Relaxed structures: Pm-3m PrHg(110) on I4/mmm La2O2Te(103)

7 cells of PrHg(110) on 4 of La2O2Te(103), with [1-1-2] along [3-1-1]; the film is strained by +4.4% and −2.2% in the plane and −1.2% along its normal. The learned potential PET-MAD placed the film on the substrate, for up to three pairs of terminations. DFT then relaxed up to 6 Å on each side of the interface, with the rest of the substrate held and the rest of the film rigid, and the same atoms of each slab alone.

The interface (35 Hg, 56 La, 56 O, 35 Pr and 28 Te atoms), relaxed in r2SCAN+rVV10:
210
Lattice="2.0565 8.9872 0 -16.452 0 0 0 0 46.08" pbc="T T F"
O -14.394 4.047 6.657
O -10.281 4.047 6.657
O -6.168 4.047 6.657
O -2.055 4.047 6.657
La -14.398 1.771 7.327
La -10.285 1.771 7.327
La -6.172 1.771 7.327
La -2.059 1.771 7.327
Te -14.402 7.929 7.323
Te -10.29 7.929 7.323
Te -6.176 7.929 7.323
Te -2.063 7.929 7.323
La -12.345 4.905 7.357
La -8.232 4.905 7.357
La -4.119 4.905 7.357
La -0.006 4.905 7.357
O -12.34 2.67 8.072
O -8.227 2.67 8.072
O -4.114 2.67 8.072
O -0.001 2.67 8.072
O -14.395 1.33 9.585
O -10.282 1.33 9.585
O -6.169 1.33 9.585
O -2.056 1.33 9.585
La -12.341 7.998 10.191
La -8.228 7.998 10.191
La -4.115 7.998 10.191
La -0.002 7.998 10.191
Te -14.395 5.098 10.267
Te -10.282 5.098 10.267
Te -6.169 5.098 10.267
Te -2.056 5.098 10.267
La -12.34 2.172 10.423
La -8.227 2.172 10.423
La -4.114 2.172 10.423
La -0.001 2.172 10.423
O -14.396 8.901 11.048
O -10.283 8.901 11.048
O -6.17 8.901 11.048
O -2.057 8.901 11.048
O -12.339 7.506 12.527
O -8.226 7.506 12.527
O -4.113 7.506 12.527
O 0 7.506 12.527
La -12.339 5.225 13.202
La -8.226 5.225 13.202
La -4.113 5.225 13.202
La 0 5.225 13.202
Te -14.396 2.307 13.275
Te -10.283 2.307 13.275
Te -6.17 2.307 13.275
Te -2.057 2.307 13.275
La -14.396 8.375 13.348
La -10.283 8.375 13.348
La -6.17 8.375 13.348
La -2.057 8.375 13.348
O -14.396 6.094 14.023
O -10.283 6.094 14.023
O -6.17 6.094 14.023
O -2.056 6.094 14.023
O -12.339 4.683 15.518
O -8.226 4.683 15.518
O -4.113 4.683 15.518
O 0 4.683 15.518
La -12.339 2.402 16.193
La -8.226 2.402 16.193
La -4.113 2.402 16.193
La 0 2.402 16.193
La -14.396 5.552 16.339
La -10.283 5.552 16.339
La -6.17 5.552 16.339
La -2.057 5.552 16.339
Te -12.339 8.47 16.266
Te -8.226 8.47 16.266
Te -4.113 8.47 16.266
Te 0 8.47 16.266
O -14.396 3.271 17.013
O -10.283 3.271 17.013
O -6.169 3.271 17.013
O -2.056 3.271 17.013
O -12.339 1.859 18.509
O -8.226 1.859 18.509
O -4.113 1.859 18.509
O 0 1.859 18.509
La -14.396 8.565 19.183
La -10.283 8.565 19.183
La -6.169 8.565 19.183
La -2.057 8.565 19.183
La -14.396 2.728 19.329
La -10.283 2.728 19.329
La -6.17 2.728 19.329
La -2.057 2.728 19.329
Te -12.339 5.647 19.256
Te -8.226 5.647 19.256
Te -4.113 5.647 19.256
Te 0 5.647 19.256
O -14.396 0.447 20.004
O -10.283 0.447 20.004
O -6.17 0.447 20.004
O -2.057 0.447 20.004
O -14.391 8.009 21.493
O -10.278 8.014 21.516
O -6.176 8.049 21.507
O -2.05 8.03 21.489
La -14.427 5.718 22.13
La -6.175 5.765 22.123
Te -0.007 2.809 22.234
La -10.257 5.731 22.201
La -2.035 5.746 22.173
Te -12.308 2.77 22.313
Te -4.087 2.844 22.257
Te -8.211 2.851 22.254
La -12.349 8.868 22.305
La -4.101 8.924 22.309
La -8.224 8.905 22.358
La 0.006 8.894 22.354
O -4.104 6.644 22.946
O -12.342 6.586 22.952
O -8.229 6.613 22.992
O 0.006 6.591 22.983
O -14.443 5.13 24.433
O -6.134 5.249 24.428
O -2.047 5.191 24.508
O -10.29 5.169 24.594
La -14.402 2.792 25.025
La -6.03 2.994 25.015
La -12.418 6.106 25.239
La -4.095 6.276 25.234
Te -2.014 8.976 25.168
Te -8.236 0.114 25.297
La 0.027 5.946 25.326
La -8.168 6.011 25.334
Te 2.045 8.955 25.254
La -10.347 3.008 25.402
La -2.17 2.992 25.357
Te -10.203 8.813 25.534
O 0.072 3.464 26
O -8.061 3.662 25.958
O -12.551 3.828 26.024
O -4.191 4.024 26.062
Pr -9.973 0.143 28.146
Pr 0.006 1.896 28.087
Pr -7.504 2.914 28.179
Hg -14.196 7.323 28.208
Pr -13.335 4.181 28.28
Pr -1.354 8.117 28.287
Hg -13.378 0.984 28.434
Pr -4.217 4.908 28.394
Hg -4.606 8.367 28.391
Hg -1.041 5.007 28.501
Hg -3.057 2.112 28.605
Hg -7.275 6.09 28.595
Hg -10.416 3.372 28.709
Pr -10.709 6.751 28.696
Hg -1.727 0.303 30.93
Pr -5.154 1.074 30.931
Hg -8.68 1.525 30.93
Pr 0.926 6.082 30.854
Hg -15.227 2.888 30.952
Hg -2.429 6.787 31.019
Pr -12.808 8.64 31.017
Pr -11.944 2.097 31.143
Hg -5.691 4.188 31.082
Hg -12.253 5.377 31.137
Pr -5.74 7.394 31.101
Hg -8.965 7.97 31.052
Pr -2.055 3.554 31.196
Pr -8.861 4.761 31.161
Pr -9.898 0.294 33.711
Hg -13.277 0.936 33.711
Pr -0.203 1.578 33.711
Hg -3.582 2.22 33.711
Pr -6.96 2.861 33.711
Hg -10.339 3.503 33.711
Pr -13.717 4.145 33.711
Hg -0.644 4.787 33.711
Pr -4.022 5.429 33.711
Hg -7.401 6.071 33.711
Pr -10.78 6.713 33.711
Hg -14.158 7.355 33.711
Pr -1.085 7.997 33.711
Hg -4.463 8.639 33.711
Pr -5.036 0.928 36.414
Pr -11.793 2.212 36.414
Pr -2.098 3.496 36.414
Pr -8.855 4.78 36.414
Pr 0.84 6.064 36.414
Pr -5.917 7.348 36.414
Pr -12.675 8.632 36.414
Hg -1.648 0.289 36.626
Hg -8.405 1.573 36.626
Hg -15.162 2.857 36.626
Hg -5.467 4.14 36.626
Hg -12.224 5.424 36.626
Hg -2.529 6.708 36.626
Hg -9.287 7.992 36.626
Hg -13.254 0.915 39.107
Hg -3.559 2.199 39.107
Hg -10.316 3.483 39.107
Hg -0.622 4.767 39.107
Hg -7.379 6.051 39.107
Hg -14.136 7.335 39.107
Hg -4.441 8.619 39.107
Pr -9.877 0.276 39.258
Pr -0.182 1.56 39.258
Pr -6.939 2.844 39.258
Pr -13.696 4.127 39.258
Pr -4.001 5.411 39.258
Pr -10.758 6.695 39.258
Pr -1.064 7.979 39.258

The strained slab of Pm-3m PrHg(110) alone (35 Hg and 35 Pr atoms), relaxed in r2SCAN+rVV10:
70
Lattice="2.0565 8.9872 0 -16.452 0 0 0 0 25.6" pbc="T T F"
Pr -9.852 0.302 7.516
Pr -0.155 1.586 7.516
Pr -6.911 2.869 7.514
Pr -13.669 4.154 7.513
Pr -3.976 5.437 7.513
Pr -10.734 6.721 7.513
Pr -1.039 8.005 7.515
Hg -13.231 0.943 7.605
Hg -3.535 2.227 7.604
Hg -10.292 3.511 7.603
Hg -0.598 4.795 7.603
Hg -7.356 6.078 7.603
Hg -14.114 7.362 7.604
Hg -4.419 8.646 7.604
Hg -1.624 0.299 10.043
Hg -8.375 1.584 10.042
Hg -15.13 2.869 10.044
Hg -5.438 4.152 10.043
Hg -12.198 5.435 10.043
Hg -2.509 6.718 10.043
Hg -9.265 8.002 10.043
Pr -5.006 0.942 10.174
Pr -11.761 2.225 10.174
Pr -2.066 3.51 10.174
Pr -8.825 4.793 10.173
Pr 0.868 6.078 10.173
Pr -5.891 7.362 10.173
Pr -12.647 8.646 10.174
Pr -9.862 0.31 12.789
Hg -13.241 0.952 12.789
Pr -0.167 1.594 12.789
Hg -3.546 2.236 12.789
Pr -6.925 2.878 12.789
Hg -10.303 3.52 12.789
Pr -13.681 4.162 12.789
Hg -0.608 4.804 12.789
Pr -3.987 5.446 12.789
Hg -7.365 6.088 12.789
Pr -10.744 6.73 12.789
Hg -14.122 7.372 12.789
Pr -1.049 8.014 12.789
Hg -4.427 8.656 12.789
Pr -5 0.945 15.491
Pr -11.757 2.229 15.491
Pr -2.062 3.513 15.491
Pr -8.819 4.797 15.491
Pr 0.876 6.081 15.491
Pr -5.882 7.364 15.491
Pr -12.639 8.648 15.491
Hg -1.612 0.305 15.704
Hg -8.369 1.589 15.704
Hg -15.126 2.873 15.704
Hg -5.431 4.157 15.704
Hg -12.189 5.441 15.704
Hg -2.494 6.725 15.704
Hg -9.251 8.009 15.704
Hg -13.219 0.932 18.185
Hg -3.524 2.216 18.185
Hg -10.281 3.5 18.185
Hg -0.586 4.784 18.185
Hg -7.343 6.068 18.185
Hg -14.1 7.351 18.185
Hg -4.405 8.635 18.185
Pr -9.841 0.292 18.336
Pr -0.146 1.576 18.336
Pr -6.904 2.86 18.336
Pr -13.661 4.144 18.336
Pr -3.966 5.428 18.336
Pr -10.723 6.712 18.336
Pr -1.028 7.996 18.336
